Relaxed structures from a DFT study of GaN (P63mc); wurtzite structure, in hydrostatic tension

They can include metastable forms, forms that only their symmetry keeps from distorting, and reference structures, such as a clean host or a free molecule. Many lattices were held, and may come from another functional.

The crystal (GaN), relaxed in r2SCAN with its hydrostatic tensile strain held at 0.8%:
{"group": "P6_3mc", "cell": {"a": 3.213, "c": 5.233}, "sites": [["Ga", "2b", "1/3", "2/3", 0.0001], ["N", "2b", "1/3", "2/3", 0.3769]]}

The crystal (GaN), relaxed in r2SCAN with its hydrostatic tensile strain held at 2%:
{"group": "P6_3mc", "cell": {"a": 3.252, "c": 5.294}, "sites": [["Ga", "2b", "1/3", "2/3", 0.0001], ["N", "2b", "1/3", "2/3", 0.3769]]}

The crystal (GaN), relaxed in r2SCAN with its hydrostatic tensile strain held at 4%:
{"group": "P6_3mc", "cell": {"a": 3.315, "c": 5.4}, "sites": [["Ga", "2b", "1/3", "2/3", 0.9998], ["N", "2b", "1/3", "2/3", 0.3772]]}

The crystal (GaN), relaxed in r2SCAN with its hydrostatic tensile strain held at 6%:
{"group": "P6_3mc", "cell": {"a": 3.377, "c": 5.507}, "sites": [["Ga", "2b", "1/3", "2/3", 0.9997], ["N", "2b", "1/3", "2/3", 0.3773]]}

The crystal (GaN), relaxed in r2SCAN with its hydrostatic tensile strain held at 8%:
{"group": "P6_3mc", "cell": {"a": 3.44, "c": 5.614}, "sites": [["Ga", "2b", "1/3", "2/3", 0.9998], ["N", "2b", "1/3", "2/3", 0.3772]]}

The crystal (GaN), relaxed in r2SCAN with its hydrostatic tensile strain held at 10%:
{"group": "P6_3mc", "cell": {"a": 3.504, "c": 5.718}, "sites": [["Ga", "2b", "1/3", "2/3", 0.9995], ["N", "2b", "1/3", "2/3", 0.3775]]}

The crystal (GaN), relaxed in r2SCAN with its hydrostatic tensile strain held at 12%:
{"group": "P6_3mc", "cell": {"a": 3.566, "c": 5.828}, "sites": [["Ga", "2b", "1/3", "2/3", 0.9994], ["N", "2b", "1/3", "2/3", 0.3776]]}

The crystal (GaN), relaxed in r2SCAN with its hydrostatic tensile strain held at 14%:
{"group": "P6_3mc", "cell": {"a": 3.626, "c": 5.945}, "sites": [["Ga", "2b", "1/3", "2/3", 0.9993], ["N", "2b", "1/3", "2/3", 0.3777]]}

The crystal (GaN), relaxed in r2SCAN with its hydrostatic tensile strain held at 13%:
{"group": "P6_3mc", "cell": {"a": 3.595, "c": 5.888}, "sites": [["Ga", "2b", "1/3", "2/3", 0.9994], ["N", "2b", "1/3", "2/3", 0.3776]]}

The crystal (GaN), relaxed in r2SCAN with its hydrostatic tensile strain held at 13.5%:
{"group": "P6_3mc", "cell": {"a": 3.611, "c": 5.914}, "sites": [["Ga", "2b", "1/3", "2/3", 0.999], ["N", "2b", "1/3", "2/3", 0.378]]}

The crystal (GaN), relaxed in r2SCAN with its hydrostatic tensile strain held at 13.25%:
{"group": "P6_3mc", "cell": {"a": 3.603, "c": 5.9}, "sites": [["Ga", "2b", "1/3", "2/3", 0.9991], ["N", "2b", "1/3", "2/3", 0.3779]]}

The crystal (GaN), relaxed in r2SCAN with its hydrostatic tensile strain held at 12.5%:
{"group": "P6_3mc", "cell": {"a": 3.58, "c": 5.859}, "sites": [["Ga", "2b", "1/3", "2/3", 0.9994], ["N", "2b", "1/3", "2/3", 0.3776]]}

The crystal (GaN), relaxed in r2SCAN with its hydrostatic tensile strain held at 12.75%:
{"group": "P6_3mc", "cell": {"a": 3.588, "c": 5.873}, "sites": [["Ga", "2b", "1/3", "2/3", 0.9992], ["N", "2b", "1/3", "2/3", 0.3778]]}

The crystal (GaN), relaxed in PBEsol with its hydrostatic tensile strain held at 0.8%:
{"group": "P6_3mc", "cell": {"a": 3.211, "c": 5.232}, "sites": [["Ga", "2b", "1/3", "2/3", 0.0002], ["N", "2b", "1/3", "2/3", 0.3768]]}

The crystal (GaN), relaxed in PBEsol with its hydrostatic tensile strain held at 2%:
{"group": "P6_3mc", "cell": {"a": 3.249, "c": 5.295}, "sites": [["Ga", "2b", "1/3", "2/3", 0.0002], ["N", "2b", "1/3", "2/3", 0.3768]]}

The crystal (GaN), relaxed in PBEsol with its hydrostatic tensile strain held at 4%:
{"group": "P6_3mc", "cell": {"a": 3.313, "c": 5.399}, "sites": [["Ga", "2b", "1/3", "2/3", 0], ["N", "2b", "1/3", "2/3", 0.377]]}

The crystal (GaN), relaxed in PBEsol with its hydrostatic tensile strain held at 6%:
{"group": "P6_3mc", "cell": {"a": 3.376, "c": 5.503}, "sites": [["Ga", "2b", "1/3", "2/3", 0.9999], ["N", "2b", "1/3", "2/3", 0.3771]]}

The crystal (GaN), relaxed in PBEsol with its hydrostatic tensile strain held at 8%:
{"group": "P6_3mc", "cell": {"a": 3.439, "c": 5.61}, "sites": [["Ga", "2b", "1/3", "2/3", 0.9998], ["N", "2b", "1/3", "2/3", 0.3772]]}

The crystal (GaN), relaxed in PBEsol with its hydrostatic tensile strain held at 10%:
{"group": "P6_3mc", "cell": {"a": 3.502, "c": 5.718}, "sites": [["Ga", "2b", "1/3", "2/3", 0.9996], ["N", "2b", "1/3", "2/3", 0.3774]]}

The crystal (GaN), relaxed in PBEsol with its hydrostatic tensile strain held at 12%:
{"group": "P6_3mc", "cell": {"a": 3.563, "c": 5.828}, "sites": [["Ga", "2b", "1/3", "2/3", 0.9994], ["N", "2b", "1/3", "2/3", 0.3776]]}

The crystal (GaN), relaxed in PBEsol with its hydrostatic tensile strain held at 14%:
{"group": "P6_3mc", "cell": {"a": 3.624, "c": 5.942}, "sites": [["Ga", "2b", "1/3", "2/3", 0.9989], ["N", "2b", "1/3", "2/3", 0.3781]]}

The crystal (GaN), relaxed in PBEsol with its hydrostatic tensile strain held at 14.5%:
{"group": "P6_3mc", "cell": {"a": 3.637, "c": 5.976}, "sites": [["Ga", "2b", "1/3", "2/3", 0.9987], ["N", "2b", "1/3", "2/3", 0.3784]]}

The crystal (GaN), relaxed in PBEsol with its hydrostatic tensile strain held at 14.25%:
{"group": "P6_3mc", "cell": {"a": 3.63, "c": 5.961}, "sites": [["Ga", "2b", "1/3", "2/3", 0.9987], ["N", "2b", "1/3", "2/3", 0.3783]]}

The crystal (GaN), relaxed in PBEsol with its hydrostatic tensile strain held at 13%:
{"group": "P6_3mc", "cell": {"a": 3.593, "c": 5.885}, "sites": [["Ga", "2b", "1/3", "2/3", 0.9991], ["N", "2b", "1/3", "2/3", 0.3779]]}

The crystal (GaN), relaxed in PBEsol with its hydrostatic tensile strain held at 13.5%:
{"group": "P6_3mc", "cell": {"a": 3.607, "c": 5.918}, "sites": [["Ga", "2b", "1/3", "2/3", 0.9989], ["N", "2b", "1/3", "2/3", 0.3781]]}

The crystal (GaN), relaxed in PBEsol with its hydrostatic tensile strain held at 13.75%:
{"group": "P6_3mc", "cell": {"a": 3.614, "c": 5.934}, "sites": [["Ga", "2b", "1/3", "2/3", 0.9986], ["N", "2b", "1/3", "2/3", 0.3784]]}

The crystal (GaN), relaxed in PBEsol with its hydrostatic tensile strain held at 13.25%:
{"group": "P6_3mc", "cell": {"a": 3.6, "c": 5.903}, "sites": [["Ga", "2b", "1/3", "2/3", 0.999], ["N", "2b", "1/3", "2/3", 0.378]]}

The crystal (GaN), relaxed in PBEsol with its hydrostatic tensile strain held at 12.5%:
{"group": "P6_3mc", "cell": {"a": 3.578, "c": 5.857}, "sites": [["Ga", "2b", "1/3", "2/3", 0.9992], ["N", "2b", "1/3", "2/3", 0.3778]]}

The crystal (GaN), relaxed in PBEsol with its hydrostatic tensile strain held at 12.75%:
{"group": "P6_3mc", "cell": {"a": 3.585, "c": 5.874}, "sites": [["Ga", "2b", "1/3", "2/3", 0.9991], ["N", "2b", "1/3", "2/3", 0.3779]]}

The crystal (GaN), relaxed in RPBE with its hydrostatic tensile strain held at 0.8%:
{"group": "P6_3mc", "cell": {"a": 3.271, "c": 5.328}, "sites": [["Ga", "2b", "1/3", "2/3", 0.0001], ["N", "2b", "1/3", "2/3", 0.3769]]}

The crystal (GaN), relaxed in RPBE with its hydrostatic tensile strain held at 2%:
{"group": "P6_3mc", "cell": {"a": 3.31, "c": 5.392}, "sites": [["Ga", "2b", "1/3", "2/3", 0], ["N", "2b", "1/3", "2/3", 0.377]]}

The crystal (GaN), relaxed in RPBE with its hydrostatic tensile strain held at 4%:
{"group": "P6_3mc", "cell": {"a": 3.374, "c": 5.5}, "sites": [["Ga", "2b", "1/3", "2/3", 0.9999], ["N", "2b", "1/3", "2/3", 0.3771]]}

The crystal (GaN), relaxed in RPBE with its hydrostatic tensile strain held at 6%:
{"group": "P6_3mc", "cell": {"a": 3.44, "c": 5.603}, "sites": [["Ga", "2b", "1/3", "2/3", 0.9997], ["N", "2b", "1/3", "2/3", 0.3773]]}

The crystal (GaN), relaxed in RPBE with its hydrostatic tensile strain held at 8%:
{"group": "P6_3mc", "cell": {"a": 3.504, "c": 5.711}, "sites": [["Ga", "2b", "1/3", "2/3", 0.9995], ["N", "2b", "1/3", "2/3", 0.3775]]}

The crystal (GaN), relaxed in RPBE with its hydrostatic tensile strain held at 10%:
{"group": "P6_3mc", "cell": {"a": 3.567, "c": 5.822}, "sites": [["Ga", "2b", "1/3", "2/3", 0.9994], ["N", "2b", "1/3", "2/3", 0.3776]]}

The crystal (GaN), relaxed in RPBE with its hydrostatic tensile strain held at 12%:
{"group": "P6_3mc", "cell": {"a": 3.63, "c": 5.936}, "sites": [["Ga", "2b", "1/3", "2/3", 0.9993], ["N", "2b", "1/3", "2/3", 0.3777]]}

The crystal (GaN), relaxed in RPBE with its hydrostatic tensile strain held at 13%:
{"group": "P6_3mc", "cell": {"a": 3.66, "c": 5.996}, "sites": [["Ga", "2b", "1/3", "2/3", 0.9992], ["N", "2b", "1/3", "2/3", 0.3778]]}

The crystal (GaN), relaxed in RPBE with its hydrostatic tensile strain held at 12.5%:
{"group": "P6_3mc", "cell": {"a": 3.645, "c": 5.967}, "sites": [["Ga", "2b", "1/3", "2/3", 0.9992], ["N", "2b", "1/3", "2/3", 0.3778]]}

The crystal (GaN), relaxed in RPBE with its hydrostatic tensile strain held at 12.75%:
{"group": "P6_3mc", "cell": {"a": 3.651, "c": 5.986}, "sites": [["Ga", "2b", "1/3", "2/3", 0.9991], ["N", "2b", "1/3", "2/3", 0.3779]]}

The crystal (GaN), relaxed in RPBE with its hydrostatic tensile strain held at 12.25%:
{"group": "P6_3mc", "cell": {"a": 3.637, "c": 5.953}, "sites": [["Ga", "2b", "1/3", "2/3", 0.9993], ["N", "2b", "1/3", "2/3", 0.3777]]}

The crystal (GaN), relaxed in RPBE with its hydrostatic tensile strain held at 11%:
{"group": "P6_3mc", "cell": {"a": 3.598, "c": 5.882}, "sites": [["Ga", "2b", "1/3", "2/3", 0.9994], ["N", "2b", "1/3", "2/3", 0.3776]]}

The crystal (GaN), relaxed in RPBE with its hydrostatic tensile strain held at 11.5%:
{"group": "P6_3mc", "cell": {"a": 3.613, "c": 5.912}, "sites": [["Ga", "2b", "1/3", "2/3", 0.9993], ["N", "2b", "1/3", "2/3", 0.3777]]}

The crystal (GaN), relaxed in RPBE with its hydrostatic tensile strain held at 11.75%:
{"group": "P6_3mc", "cell": {"a": 3.619, "c": 5.93}, "sites": [["Ga", "2b", "1/3", "2/3", 0.9992], ["N", "2b", "1/3", "2/3", 0.3778]]}
